Relaxed crystal structures

LiLaTiO4 (I-4), relaxed in r2SCAN:
{"group": "I-4", "cell": {"a": 5.29, "c": 6.652}, "sites": [["Ti", "2a", 0, 0, 0], ["La", "2b", 0, 0, 0.5], ["Li", "2c", 0, 0.5, 0.25], ["O", "8g", 0.1828, 0.2151, 0.1557]]}
